Relaxed structures from a DFT study of Si on N's site at the inversion domain boundary of the type IDB* on (10-10) in AlN (P63mc)

They can include metastable forms and reference structures, such as a clean host or a free molecule. Learned potentials proposed many of the starting structures, and made any amorphous part.

A guest at one site (Al168N167Si, charge -1), relaxed in r2SCAN:
336
Lattice="9.3213 0 0 0 9.9579 0 0 0 37.7299" pbc="T T T"
N 0.003 3.008 0.839
N 3.104 3.008 0.839
N 6.214 3.012 0.83
Al 0.001 4.906 0.848
Al 3.106 4.906 0.848
Al 6.214 4.906 0.839
N 0 7.987 0.826
N 3.107 7.987 0.826
N 6.214 7.987 0.807
Al 0.003 9.888 0.838
Al 3.104 9.888 0.838
Al 6.214 9.886 0.802
N 1.553 0.513 1.727
N 4.674 0.524 1.682
N 7.754 0.524 1.682
Al 4.662 2.422 1.741
Al 7.766 2.422 1.741
N 1.553 5.496 1.729
N 4.664 5.493 1.725
N 7.764 5.493 1.725
Al 1.553 7.399 1.736
Al 4.667 7.39 1.717
Al 7.761 7.39 1.717
Al 1.553 2.409 1.754
N 1.553 2.991 3.539
N 4.665 3.008 3.527
N 7.763 3.008 3.527
Al 1.553 4.888 3.536
Al 4.666 4.901 3.538
Al 7.762 4.901 3.538
N 1.553 7.988 3.517
N 4.676 7.985 3.485
N 7.752 7.985 3.485
Al 4.69 9.885 3.466
Al 7.738 9.885 3.466
Al 1.553 9.893 3.554
N 3.17 0.527 4.335
N 9.258 0.527 4.334
N 6.214 0.514 4.402
Al 6.214 2.419 4.434
N 3.108 5.483 4.398
N 6.214 5.502 4.436
N 9.32 5.483 4.398
Al 3.123 7.362 4.377
Al 6.214 7.398 4.418
Al 9.305 7.362 4.377
Al 3.109 2.426 4.463
Al 9.319 2.426 4.463
N 3.214 7.896 6.135
N 9.214 7.896 6.135
Al 3.357 9.792 6.082
Al 9.071 9.792 6.082
N 6.214 3.031 6.221
N 3.123 3.109 6.232
N 9.305 3.109 6.232
Al 0.002 4.994 6.249
Al 3.105 4.994 6.249
N 6.214 8.009 6.207
Al 6.214 9.9 6.228
Al 6.214 4.908 6.253
N 4.737 0.549 7.106
N 7.691 0.549 7.106
Al 4.649 2.465 7.104
Al 7.778 2.465 7.104
N 4.684 5.499 7.143
N 7.744 5.499 7.143
N 1.553 5.58 7.114
Al 4.69 7.397 7.098
Al 7.738 7.397 7.098
Al 1.553 7.658 7.111
Si 1.553 0.266 7.222
Al 1.553 2.568 7.163
Al 4.64 0.649 8.998
Al 7.788 0.649 8.998
N 4.651 2.575 8.999
N 7.777 2.575 8.999
Al 4.665 5.646 9.015
Al 7.763 5.646 9.015
Al 1.553 5.651 8.99
N 1.553 7.531 9.049
N 4.658 7.575 8.99
N 7.77 7.575 8.99
N 1.553 2.702 9.108
Al 1.553 0.793 9.339
N 6.214 0.09 9.889
Al 3.136 3.209 9.906
Al 6.214 3.153 9.855
Al 9.292 3.209 9.906
N 3.124 5.086 9.902
N 6.214 5.053 9.895
N 9.304 5.086 9.902
Al 0.01 8.169 9.872
Al 3.097 8.169 9.872
Al 6.214 8.162 9.856
N 3.159 0.1 10.029
N 9.269 0.1 10.029
Al 6.214 0.683 11.682
N 3.118 2.597 11.72
N 6.214 2.585 11.684
N 9.31 2.597 11.72
Al 3.108 5.68 11.683
Al 6.214 5.667 11.677
Al 9.32 5.68 11.683
N 3.111 7.571 11.698
N 6.214 7.566 11.676
N 9.317 7.571 11.698
Al 3.143 0.698 11.771
Al 9.285 0.698 11.771
N 1.553 0.107 12.623
N 4.689 0.094 12.635
N 7.739 0.094 12.635
Al 1.553 3.185 12.583
Al 4.672 3.182 12.586
Al 7.756 3.182 12.586
N 1.553 5.083 12.586
N 4.665 5.081 12.59
N 7.763 5.081 12.59
Al 1.553 8.16 12.575
Al 4.666 8.154 12.577
Al 7.762 8.154 12.577
Al 1.553 0.691 14.398
Al 4.673 0.688 14.401
Al 7.755 0.688 14.401
N 1.553 2.59 14.392
N 4.666 2.589 14.394
N 7.762 2.589 14.394
Al 1.553 5.669 14.369
Al 4.662 5.667 14.372
Al 7.766 5.667 14.372
N 1.553 7.567 14.385
N 4.663 7.564 14.386
N 7.764 7.564 14.386
N 3.11 0.096 15.291
N 6.214 0.092 15.308
N 9.318 0.096 15.291
Al 3.108 3.178 15.271
Al 6.214 3.179 15.279
Al 9.32 3.178 15.271
N -0.001 5.076 15.276
N 3.107 5.076 15.276
N 6.214 5.076 15.281
Al 3.108 8.154 15.267
Al 6.214 8.152 15.274
Al 9.32 8.154 15.267
Al 3.108 0.683 17.07
Al 6.214 0.683 17.08
Al 9.32 0.683 17.07
N 3.108 2.582 17.073
N 6.214 2.583 17.079
N 9.32 2.582 17.073
Al 0 5.662 17.059
Al 3.107 5.662 17.059
Al 6.214 5.662 17.063
N -0.001 7.561 17.07
N 3.107 7.561 17.07
N 6.214 7.559 17.075
N 1.553 0.09 17.968
N 4.659 0.089 17.973
N 7.769 0.089 17.973
Al 1.553 3.171 17.957
Al 4.659 3.171 17.96
Al 7.768 3.171 17.96
N 1.553 5.07 17.962
N 4.659 5.07 17.963
N 7.768 5.07 17.963
Al 1.553 8.149 17.955
Al 4.66 8.148 17.958
Al 7.768 8.148 17.958
Al 1.553 5.655 19.747
Al 4.66 5.655 19.748
Al 7.768 5.655 19.748
Al 1.553 0.676 19.751
Al 4.66 0.676 19.755
Al 7.768 0.676 19.755
N 1.553 2.575 19.755
N 4.66 2.575 19.757
N 7.768 2.575 19.757
N 1.553 7.554 19.754
N 4.66 7.553 19.756
N 7.768 7.553 19.756
N 0.001 0.083 20.65
N 3.106 0.083 20.65
N 6.214 0.083 20.65
Al 0 3.164 20.642
Al 3.106 3.164 20.642
Al 6.214 3.164 20.643
N 0 5.062 20.646
N 3.106 5.062 20.646
N 6.214 5.062 20.646
Al 0 8.142 20.641
Al 3.106 8.142 20.641
Al 6.214 8.142 20.642
Al 0 0.667 22.437
Al 3.106 0.667 22.437
Al 6.214 0.667 22.437
N 0 2.567 22.438
N 3.107 2.567 22.438
N 6.214 2.567 22.438
Al 0 5.645 22.435
Al 3.107 5.645 22.435
Al 6.214 5.645 22.435
N 0 7.545 22.437
N 3.107 7.545 22.437
N 6.214 7.545 22.437
N 1.553 0.074 23.33
N 4.66 0.074 23.33
N 7.768 0.074 23.33
Al 1.553 3.157 23.322
Al 4.66 3.157 23.322
Al 7.768 3.157 23.322
N 1.553 5.053 23.329
N 4.66 5.053 23.328
N 7.768 5.053 23.328
Al 1.553 8.136 23.321
Al 4.66 8.136 23.321
Al 7.768 8.136 23.321
Al 1.553 0.661 25.126
Al 4.66 0.661 25.126
Al 7.768 0.661 25.126
N 1.553 2.55 25.115
N 4.66 2.55 25.115
N 7.768 2.55 25.115
Al 1.553 5.64 25.126
Al 4.66 5.64 25.125
Al 7.768 5.64 25.125
N 1.553 7.529 25.115
N 4.66 7.529 25.114
N 7.768 7.529 25.114
N 0 0.074 25.986
N 3.107 0.074 25.986
N 6.214 0.074 25.986
Al 0 3.134 25.979
Al 3.107 3.134 25.979
Al 6.214 3.134 25.979
N 0 5.053 25.986
N 3.107 5.053 25.986
N 6.214 5.053 25.986
Al 0 8.112 25.978
Al 3.107 8.112 25.978
Al 6.214 8.112 25.978
N 0 3.027 27.855
N 3.107 3.027 27.855
N 6.214 3.027 27.855
Al 0 4.947 27.864
Al 3.107 4.947 27.864
Al 6.214 4.947 27.864
N 0 8.006 27.854
N 3.107 8.006 27.854
N 6.214 8.006 27.854
Al 0 9.926 27.863
Al 3.107 9.926 27.863
Al 6.214 9.926 27.863
N 1.553 0.552 28.724
N 4.66 0.552 28.725
N 7.767 0.552 28.725
Al 1.553 2.441 28.717
Al 4.66 2.441 28.717
Al 7.767 2.441 28.717
N 1.553 5.531 28.725
N 4.66 5.531 28.726
N 7.768 5.531 28.726
Al 1.553 7.42 28.716
Al 4.66 7.42 28.716
Al 7.767 7.42 28.716
N 1.553 3.028 30.511
N 4.66 3.028 30.512
N 7.768 3.028 30.512
Al 1.553 4.924 30.521
Al 4.66 4.924 30.522
Al 7.768 4.924 30.522
N 1.553 8.007 30.51
N 4.66 8.007 30.511
N 7.768 8.007 30.511
Al 1.553 9.903 30.519
Al 4.66 9.903 30.52
Al 7.768 9.903 30.52
N 0 0.536 31.401
N 3.106 0.536 31.401
N 6.214 0.536 31.402
Al 0 2.436 31.408
Al 3.107 2.436 31.408
Al 6.214 2.436 31.408
N 0 5.515 31.404
N 3.107 5.515 31.404
N 6.214 5.515 31.404
Al 0 7.415 31.405
Al 3.106 7.415 31.405
Al 6.214 7.415 31.406
N 0.001 3.02 33.194
N 3.106 3.02 33.194
N 6.214 3.02 33.195
Al 0 4.919 33.201
Al 3.106 4.919 33.201
Al 6.214 4.918 33.202
N 0.001 7.999 33.191
N 3.106 7.999 33.191
N 6.214 7.999 33.192
Al 0.001 9.898 33.197
Al 3.106 9.898 33.197
Al 6.214 9.898 33.199
N 1.553 0.529 34.083
N 4.658 0.529 34.079
N 7.77 0.529 34.079
Al 1.553 2.428 34.096
Al 4.659 2.428 34.095
Al 7.769 2.428 34.095
N 1.553 5.507 34.087
N 4.66 5.507 34.085
N 7.768 5.507 34.085
Al 1.553 7.406 34.092
Al 4.659 7.406 34.089
Al 7.769 7.406 34.089
N 1.553 3.014 35.88
N 4.658 3.014 35.878
N 7.77 3.014 35.878
Al 1.553 4.912 35.889
Al 4.659 4.912 35.886
Al 7.769 4.912 35.886
N 1.553 7.992 35.874
N 4.658 7.993 35.87
N 7.77 7.993 35.87
Al 1.553 9.892 35.882
Al 4.656 9.892 35.876
Al 7.772 9.892 35.876
N 6.214 0.526 36.742
N 0.002 0.523 36.764
N 3.105 0.523 36.764
Al 0.001 2.421 36.786
Al 3.106 2.421 36.786
Al 6.214 2.423 36.778
N 0 5.5 36.772
N 3.107 5.5 36.772
N 6.214 5.5 36.765
Al 0.001 7.4 36.777
Al 3.106 7.4 36.777
Al 6.214 7.397 36.764

A guest at one site (Al168N167Si, charge -1), relaxed in r2SCAN:
336
Lattice="9.3213 0 0 0 9.9579 0 0 0 37.7299" pbc="T T T"
N 0.001 3.045 0.809
N 3.132 3.049 0.803
N 6.192 3.049 0.803
Al 0.001 4.948 0.847
Al 3.113 4.946 0.849
Al 6.211 4.946 0.849
N 0.001 8.026 0.841
N 3.114 8.023 0.832
N 6.209 8.023 0.832
Al 0.001 9.925 0.846
Al 3.117 9.921 0.84
Al 6.206 9.921 0.84
N 1.566 0.561 1.71
N 4.662 0.557 1.742
N 7.757 0.561 1.71
Al 1.581 2.461 1.682
Al 7.742 2.461 1.682
N 1.558 5.538 1.724
N 4.662 5.534 1.746
N 7.765 5.538 1.724
Al 1.561 7.431 1.743
Al 7.763 7.431 1.743
Al 4.662 2.461 1.753
Al 4.662 7.435 1.752
N 1.593 3.055 3.431
N 7.73 3.055 3.431
N 4.662 3.041 3.544
Al 1.535 4.96 3.548
Al 7.788 4.96 3.548
N 1.596 8.043 3.513
N 4.662 8.03 3.535
N 7.728 8.043 3.513
Al 1.588 9.92 3.515
Al 7.735 9.92 3.515
Al 4.662 4.934 3.558
Al 4.662 9.94 3.556
Al 0.001 2.362 4.19
N 0.001 0.469 4.343
N 3.104 5.522 4.444
N 6.22 5.522 4.444
N 0.001 5.693 4.36
Al 3.114 7.422 4.441
Al 6.209 7.422 4.441
Al 0.001 7.564 4.409
N 3.107 0.575 4.454
N 6.216 0.575 4.454
Al 3.087 2.479 4.459
Al 6.237 2.479 4.459
Al 0.001 5.322 6.23
N 3.149 8.045 6.218
N 6.175 8.045 6.218
N 0.001 8.118 6.232
Al 0.001 0.136 6.256
Si 0.001 3.092 6.27
N 3.177 3.06 6.27
N 6.146 3.06 6.27
Al 3.083 4.955 6.269
Al 6.24 4.955 6.269
Al 3.146 9.906 6.251
Al 6.178 9.906 6.251
N 4.662 5.521 7.125
N 1.608 5.719 7.12
N 7.716 5.719 7.12
Al 4.662 7.426 7.114
Al 1.576 7.613 7.143
Al 7.747 7.613 7.143
N 1.63 0.402 7.222
N 7.693 0.402 7.222
N 4.662 0.555 7.158
Al 4.662 2.473 7.152
Al 1.779 2.331 7.269
Al 7.544 2.331 7.269
Al 4.662 0.629 9.039
N 4.662 2.552 9.049
Al 4.662 5.605 8.999
Al 1.556 5.667 8.979
Al 7.767 5.667 8.979
N 4.662 7.524 9.014
Al 1.572 0.552 9.091
Al 7.752 0.552 9.091
N 1.618 2.455 9.138
N 7.705 2.455 9.138
N 1.556 7.591 9.054
N 7.767 7.591 9.054
Al 0.001 3.111 9.826
N 0.001 0.031 9.95
N 3.142 0.025 9.949
N 6.181 0.025 9.949
Al 3.124 3.134 9.933
Al 6.2 3.134 9.933
N 0.001 5.025 9.85
N 3.099 5.031 9.886
N 6.224 5.031 9.886
Al 0.001 8.118 9.919
Al 3.127 8.109 9.903
Al 6.196 8.109 9.903
Al 3.118 0.648 11.715
Al 6.205 0.648 11.715
Al 0.001 0.664 11.708
N 3.123 2.545 11.737
N 6.2 2.545 11.737
N 0.001 2.557 11.691
Al 0.001 5.604 11.66
Al 3.107 5.622 11.681
Al 6.216 5.622 11.681
N 0.001 7.503 11.71
N 3.113 7.514 11.708
N 6.21 7.514 11.708
N 4.662 0.049 12.62
N 1.555 0.053 12.601
N 7.768 0.053 12.601
Al 1.551 3.132 12.579
Al 4.662 3.138 12.614
Al 7.772 3.132 12.579
N 1.553 5.031 12.581
N 4.662 5.036 12.589
N 7.77 5.031 12.581
Al 1.554 8.107 12.581
Al 4.662 8.108 12.592
Al 7.769 8.107 12.581
Al 1.555 0.646 14.381
Al 4.662 0.647 14.392
Al 7.769 0.646 14.381
N 1.553 2.546 14.389
N 4.662 2.545 14.41
N 7.77 2.546 14.389
Al 1.553 5.624 14.364
Al 4.662 5.626 14.373
Al 7.77 5.624 14.364
N 1.555 7.523 14.386
N 4.662 7.523 14.394
N 7.768 7.523 14.386
N 0.001 0.055 15.282
N 3.106 0.055 15.287
N 6.218 0.055 15.287
Al 0.001 3.137 15.27
Al 3.104 3.137 15.275
Al 6.219 3.137 15.275
N 0.001 5.036 15.273
N 3.106 5.036 15.274
N 6.217 5.036 15.274
Al 0.001 8.114 15.268
Al 3.107 8.114 15.272
Al 6.217 8.114 15.272
Al 0.001 0.649 17.063
Al 3.107 0.649 17.066
Al 6.217 0.649 17.066
N 0.001 2.548 17.071
N 3.106 2.548 17.075
N 6.217 2.548 17.075
Al 0.001 5.627 17.056
Al 3.107 5.627 17.058
Al 6.216 5.627 17.058
N 0.001 7.526 17.069
N 3.107 7.526 17.072
N 6.216 7.526 17.072
N 1.553 0.058 17.965
N 4.662 0.059 17.964
N 7.77 0.058 17.965
Al 1.553 3.139 17.957
Al 4.662 3.139 17.956
Al 7.77 3.139 17.957
N 1.554 5.038 17.96
N 4.662 5.038 17.959
N 7.77 5.038 17.96
Al 1.554 8.117 17.955
Al 4.662 8.117 17.955
Al 7.77 8.117 17.955
Al 1.554 0.65 19.748
Al 7.769 0.65 19.748
Al 4.662 0.65 19.748
Al 1.554 5.629 19.745
Al 4.662 5.629 19.744
Al 7.769 5.629 19.745
N 1.554 2.549 19.754
N 4.662 2.549 19.754
N 7.769 2.549 19.754
N 1.554 7.528 19.753
N 4.662 7.528 19.753
N 7.769 7.528 19.753
N 0.001 0.06 20.646
N 3.108 0.06 20.645
N 6.215 0.06 20.645
Al 0.001 3.14 20.641
Al 3.108 3.14 20.64
Al 6.215 3.14 20.64
N 0.001 5.039 20.643
N 3.108 5.039 20.643
N 6.215 5.039 20.643
Al 0.001 8.119 20.64
Al 3.108 8.119 20.639
Al 6.215 8.119 20.639
Al 0.001 0.649 22.434
Al 3.108 0.649 22.433
Al 6.215 0.649 22.433
N 0.001 2.549 22.435
N 3.108 2.549 22.435
N 6.215 2.549 22.435
Al 0.001 5.628 22.432
Al 3.108 5.628 22.432
Al 6.215 5.628 22.432
N 0.001 7.528 22.435
N 3.108 7.528 22.434
N 6.215 7.528 22.434
N 1.555 0.06 23.327
N 4.662 0.06 23.326
N 7.769 0.06 23.327
Al 1.555 3.143 23.32
Al 4.662 3.143 23.319
Al 7.769 3.143 23.32
N 1.555 5.039 23.325
N 4.662 5.039 23.325
N 7.769 5.039 23.325
Al 1.555 8.121 23.32
Al 4.662 8.121 23.319
Al 7.769 8.121 23.32
Al 1.555 0.652 25.123
Al 4.662 0.652 25.123
Al 7.769 0.652 25.123
N 1.555 2.541 25.113
N 4.662 2.541 25.113
N 7.769 2.541 25.113
Al 1.555 5.631 25.122
Al 4.662 5.631 25.122
Al 7.769 5.631 25.122
N 1.555 7.52 25.113
N 4.662 7.52 25.113
N 7.769 7.52 25.113
N 0.001 0.068 25.982
N 3.108 0.068 25.982
N 6.215 0.068 25.982
Al 0.001 3.128 25.977
Al 3.108 3.128 25.978
Al 6.215 3.128 25.978
N 0.001 5.047 25.982
N 3.108 5.047 25.982
N 6.215 5.047 25.982
Al 0.001 8.106 25.978
Al 3.108 8.106 25.978
Al 6.215 8.106 25.978
N 0.001 3.028 27.852
N 3.108 3.028 27.853
N 6.215 3.028 27.853
Al 0.001 4.947 27.861
Al 3.108 4.947 27.861
Al 6.215 4.947 27.861
N 0.001 8.006 27.854
N 3.108 8.006 27.854
N 6.215 8.006 27.854
Al 0.001 9.926 27.861
Al 3.108 9.926 27.862
Al 6.215 9.926 27.862
N 1.554 0.555 28.722
N 4.662 0.555 28.722
N 7.769 0.555 28.722
Al 1.554 2.444 28.715
Al 4.662 2.444 28.715
Al 7.769 2.444 28.715
N 1.554 5.534 28.722
N 4.662 5.534 28.722
N 7.769 5.534 28.722
Al 1.554 7.423 28.717
Al 4.662 7.423 28.717
Al 7.769 7.423 28.717
N 1.554 3.037 30.507
N 4.662 3.037 30.507
N 7.77 3.037 30.507
Al 1.554 4.934 30.52
Al 4.662 4.934 30.52
Al 7.769 4.934 30.52
N 1.554 8.016 30.51
N 4.662 8.016 30.51
N 7.769 8.016 30.51
Al 1.554 9.912 30.52
Al 4.662 9.912 30.52
Al 7.769 9.912 30.52
N 0.001 0.548 31.402
N 3.108 0.548 31.4
N 6.216 0.548 31.4
Al 0.001 2.449 31.406
Al 3.107 2.448 31.403
Al 6.216 2.448 31.403
N 0.001 5.527 31.403
N 3.108 5.528 31.401
N 6.216 5.528 31.401
Al 0.001 7.428 31.409
Al 3.108 7.427 31.408
Al 6.216 7.427 31.408
N 0.001 3.039 33.19
N 3.107 3.039 33.186
N 6.216 3.039 33.186
Al 0.001 4.938 33.203
Al 3.108 4.938 33.201
Al 6.216 4.938 33.201
N 0.001 8.018 33.195
N 3.107 8.018 33.193
N 6.216 8.018 33.193
Al 0.001 9.916 33.202
Al 3.107 9.916 33.199
Al 6.216 9.916 33.199
N 4.662 0.55 34.079
N 1.555 0.55 34.084
N 7.768 0.55 34.084
Al 1.555 2.45 34.09
Al 4.662 2.449 34.082
Al 7.768 2.45 34.09
N 1.555 5.53 34.086
N 4.662 5.53 34.082
N 7.768 5.53 34.086
Al 1.554 7.428 34.098
Al 4.662 7.428 34.093
Al 7.769 7.428 34.098
N 1.557 3.042 35.869
N 4.662 3.044 35.855
N 7.766 3.042 35.869
Al 1.556 4.942 35.89
Al 4.662 4.942 35.884
Al 7.768 4.942 35.89
N 1.555 8.021 35.88
N 4.662 8.02 35.874
N 7.769 8.021 35.88
Al 1.556 9.919 35.887
Al 4.662 9.917 35.88
Al 7.768 9.919 35.887
N 0.001 0.552 36.767
N 3.113 0.553 36.764
N 6.21 0.553 36.764
Al 0.001 2.452 36.766
Al 3.118 2.453 36.764
Al 6.205 2.453 36.764
N 0.001 5.534 36.769
N 3.111 5.534 36.77
N 6.212 5.534 36.77
Al 0.001 7.433 36.788
Al 3.11 7.431 36.783
Al 6.213 7.431 36.783

A guest at one site (Al168N167Si, charge -1), relaxed in r2SCAN:
336
Lattice="9.3213 0 0 0 9.9579 0 0 0 37.7299" pbc="T T T"
N 0 3.023 0.849
N 3.113 3.036 0.831
N 6.209 3.036 0.831
Al 0 4.922 0.845
Al 3.112 4.928 0.846
Al 6.21 4.928 0.845
N 0 8.026 0.834
N 3.123 8.013 0.808
N 6.199 8.013 0.808
Al 3.138 9.913 0.78
Al 6.184 9.913 0.78
Al 0 9.93 0.868
N 1.62 0.552 1.647
N 7.701 0.552 1.647
N 4.661 0.541 1.711
Al 4.661 2.447 1.746
N 1.555 5.533 1.701
N 4.661 5.523 1.747
N 7.767 5.533 1.701
Al 1.565 7.409 1.7
Al 4.661 7.421 1.74
Al 7.756 7.409 1.7
Al 1.56 2.456 1.771
Al 7.762 2.456 1.771
Al 1.764 9.813 3.407
Al 7.557 9.813 3.407
N 4.661 3.034 3.538
N 1.604 3.184 3.511
N 7.717 3.184 3.511
Al 1.573 5.058 3.54
Al 7.749 5.058 3.54
N 1.636 7.915 3.487
N 7.686 7.915 3.487
N 4.661 8.017 3.528
Al 4.661 9.919 3.526
Al 4.661 4.921 3.555
N 3.18 0.553 4.432
N 6.142 0.553 4.432
Al 3.086 2.451 4.427
Al 6.235 2.451 4.427
Al 0 2.79 4.449
Si 0 0.554 4.498
N 3.138 5.529 4.478
N 6.184 5.529 4.478
N 0 5.599 4.463
Al 3.14 7.402 4.452
Al 6.182 7.402 4.452
Al 0 7.616 4.452
N 3.109 8.027 6.245
N 6.213 8.027 6.245
Al 3.088 9.924 6.242
Al 6.234 9.924 6.242
N 3.1 3.019 6.25
N 6.222 3.019 6.25
N 0 3.177 6.332
Al 3.113 4.913 6.266
Al 6.208 4.913 6.266
Al 0 5.043 6.295
N 0 7.913 6.371
Al 0 9.788 6.576
N 4.661 0.519 7.134
Al 1.532 2.447 7.126
Al 4.661 2.431 7.109
Al 7.79 2.447 7.126
N 4.661 5.513 7.143
Al 4.661 7.447 7.118
N 1.594 5.518 7.166
N 7.728 5.518 7.166
Al 1.593 7.411 7.155
Al 7.729 7.411 7.155
N 1.603 0.516 7.263
N 7.719 0.516 7.263
Al 4.661 0.631 9.01
N 1.555 2.579 9.04
N 4.661 2.554 9.009
N 7.767 2.579 9.04
Al 1.563 5.61 9.032
Al 4.661 5.621 9.012
Al 7.759 5.61 9.032
N 1.563 7.533 9.046
N 4.661 7.543 9.015
N 7.758 7.533 9.046
Al 1.579 0.667 9.091
Al 7.743 0.667 9.091
N 0 0.059 9.924
N 3.128 0.055 9.937
N 6.194 0.055 9.937
Al 3.116 3.147 9.877
Al 6.206 3.147 9.877
Al 0 3.156 9.883
N 0 5.043 9.906
N 3.118 5.035 9.908
N 6.203 5.035 9.908
Al 0 8.122 9.884
Al 3.113 8.126 9.889
Al 6.209 8.126 9.889
Al 0 0.659 11.704
Al 3.118 0.66 11.707
Al 6.204 0.66 11.707
N 0 2.556 11.698
N 3.112 2.557 11.695
N 6.21 2.557 11.695
Al 0 5.64 11.688
Al 3.111 5.637 11.689
Al 6.211 5.637 11.689
N 0 7.535 11.699
N 3.112 7.532 11.7
N 6.21 7.532 11.7
N 1.557 0.066 12.596
N 4.661 0.064 12.611
N 7.765 0.066 12.596
Al 1.556 3.145 12.575
Al 4.661 3.147 12.58
Al 7.766 3.145 12.575
N 1.555 5.045 12.587
N 4.661 5.045 12.594
N 7.767 5.045 12.587
Al 1.556 8.123 12.577
Al 4.661 8.123 12.585
Al 7.766 8.123 12.577
Al 1.555 0.658 14.377
Al 4.661 0.658 14.385
Al 7.767 0.658 14.377
N 1.555 2.557 14.38
N 4.661 2.557 14.385
N 7.767 2.557 14.38
Al 1.554 5.636 14.37
Al 4.661 5.636 14.374
Al 7.768 5.636 14.37
N 1.554 7.535 14.381
N 4.661 7.534 14.387
N 7.767 7.535 14.381
N 0 0.067 15.276
N 3.106 0.066 15.28
N 6.216 0.066 15.28
Al 0 3.147 15.264
Al 3.107 3.147 15.266
Al 6.215 3.147 15.266
N 0 5.046 15.271
N 3.106 5.045 15.274
N 6.215 5.045 15.274
Al 0 8.125 15.265
Al 3.107 8.125 15.268
Al 6.215 8.125 15.268
Al 0 0.657 17.059
Al 3.107 0.657 17.061
Al 6.215 0.657 17.061
N 0 2.556 17.063
N 3.107 2.556 17.065
N 6.215 2.556 17.065
Al 0 5.635 17.056
Al 3.107 5.636 17.057
Al 6.215 5.636 17.057
N 0 7.534 17.064
N 3.107 7.534 17.066
N 6.215 7.534 17.066
N 1.553 0.066 17.958
N 4.661 0.066 17.958
N 7.769 0.066 17.958
Al 1.553 3.146 17.951
Al 4.661 3.146 17.952
Al 7.769 3.146 17.951
N 1.553 5.045 17.956
N 4.661 5.045 17.956
N 7.769 5.045 17.956
Al 1.553 8.124 17.952
Al 4.661 8.124 17.952
Al 7.769 8.124 17.952
Al 1.553 0.655 19.744
Al 4.661 0.655 19.744
Al 7.768 0.655 19.744
N 1.554 2.554 19.747
N 4.661 2.554 19.747
N 7.768 2.554 19.747
Al 1.554 5.634 19.742
Al 4.661 5.634 19.743
Al 7.768 5.634 19.742
N 1.554 7.533 19.747
N 4.661 7.533 19.747
N 7.768 7.533 19.747
N 0 0.063 20.639
N 3.107 0.064 20.639
N 6.215 0.064 20.639
Al 0 3.144 20.636
Al 3.107 3.144 20.636
Al 6.215 3.144 20.636
N 0 5.043 20.638
N 3.107 5.043 20.638
N 6.215 5.043 20.638
Al 0 8.123 20.636
Al 3.107 8.123 20.636
Al 6.215 8.123 20.636
Al 0 0.651 22.43
Al 3.107 0.651 22.429
Al 6.215 0.651 22.429
N 0 2.551 22.429
N 3.107 2.551 22.429
N 6.215 2.551 22.429
Al 0 5.629 22.429
Al 3.107 5.629 22.429
Al 6.215 5.629 22.429
N 0 7.53 22.429
N 3.107 7.53 22.429
N 6.215 7.53 22.429
N 1.554 0.06 23.32
N 4.661 0.06 23.32
N 7.768 0.06 23.32
Al 1.554 3.143 23.316
Al 4.661 3.143 23.316
Al 7.768 3.143 23.316
N 1.554 5.039 23.32
N 4.661 5.039 23.32
N 7.768 5.039 23.32
Al 1.554 8.122 23.316
Al 4.661 8.122 23.316
Al 7.768 8.122 23.316
Al 1.554 0.651 25.119
Al 4.661 0.651 25.119
Al 7.768 0.651 25.119
N 1.554 2.539 25.107
N 4.661 2.539 25.107
N 7.768 2.539 25.107
Al 1.554 5.629 25.12
Al 4.661 5.629 25.12
Al 7.768 5.629 25.12
N 1.554 7.518 25.107
N 4.661 7.518 25.107
N 7.768 7.518 25.107
N 0 0.065 25.975
N 3.107 0.065 25.976
N 6.215 0.065 25.976
Al 0 3.125 25.974
Al 3.107 3.125 25.975
Al 6.215 3.125 25.975
N 0 5.044 25.977
N 3.107 5.044 25.977
N 6.215 5.044 25.977
Al 0 8.103 25.973
Al 3.107 8.103 25.974
Al 6.215 8.103 25.974
N 0 3.023 27.847
N 3.107 3.023 27.848
N 6.215 3.023 27.848
N 0 8.002 27.846
N 3.107 8.002 27.847
N 6.215 8.002 27.847
Al 0 4.943 27.858
Al 3.107 4.943 27.859
Al 6.215 4.943 27.859
Al 0 9.922 27.856
Al 3.107 9.922 27.857
Al 6.215 9.922 27.857
N 1.553 0.55 28.715
N 4.661 0.55 28.715
N 7.769 0.55 28.715
Al 1.554 2.439 28.713
Al 4.661 2.439 28.714
Al 7.768 2.439 28.713
N 1.554 5.529 28.717
N 4.661 5.529 28.718
N 7.768 5.529 28.717
Al 1.553 7.417 28.712
Al 4.661 7.418 28.712
Al 7.768 7.417 28.712
N 1.553 3.031 30.504
N 4.661 3.031 30.506
N 7.769 3.031 30.504
Al 1.553 4.927 30.517
Al 4.661 4.927 30.518
Al 7.769 4.927 30.517
N 1.553 8.01 30.502
N 4.661 8.01 30.503
N 7.769 8.01 30.502
Al 1.553 9.906 30.514
Al 4.661 9.907 30.515
Al 7.769 9.906 30.514
N 0 0.542 31.394
N 3.105 0.542 31.39
N 6.217 0.542 31.39
Al 0 2.442 31.406
Al 3.106 2.442 31.404
Al 6.216 2.442 31.404
N 0 5.52 31.398
N 3.107 5.52 31.396
N 6.215 5.52 31.396
Al 0 7.42 31.403
Al 3.106 7.42 31.401
Al 6.216 7.42 31.401
N 0 3.032 33.19
N 3.105 3.031 33.188
N 6.217 3.031 33.188
Al 0 4.93 33.201
Al 3.106 4.929 33.198
Al 6.216 4.929 33.198
N 0 8.01 33.187
N 3.105 8.01 33.183
N 6.217 8.01 33.183
Al 0 9.909 33.195
Al 3.103 9.909 33.189
Al 6.219 9.909 33.189
N 1.552 0.542 34.076
N 4.661 0.544 34.053
N 7.77 0.542 34.076
Al 1.552 2.441 34.096
Al 4.661 2.442 34.088
Al 7.769 2.441 34.096
N 1.554 5.521 34.083
N 4.661 5.52 34.076
N 7.768 5.521 34.083
Al 1.553 7.42 34.091
Al 4.661 7.417 34.079
Al 7.769 7.42 34.091
Al 4.661 9.908 35.844
N 1.551 3.032 35.878
N 4.661 3.035 35.867
N 7.771 3.032 35.878
Al 1.553 4.93 35.889
Al 4.661 4.929 35.88
Al 7.769 4.93 35.889
N 1.554 8.011 35.871
N 4.661 8.009 35.854
N 7.768 8.011 35.871
Al 1.55 9.912 35.881
Al 7.771 9.912 35.881
N 3.122 0.548 36.723
N 6.2 0.548 36.723
N 0 0.541 36.768
Al 0 2.437 36.794
Al 3.109 2.446 36.78
Al 6.212 2.446 36.78
N 0 5.523 36.77
N 3.111 5.519 36.766
N 6.21 5.519 36.766
Al 0 7.427 36.783
Al 3.113 7.416 36.765
Al 6.209 7.416 36.765
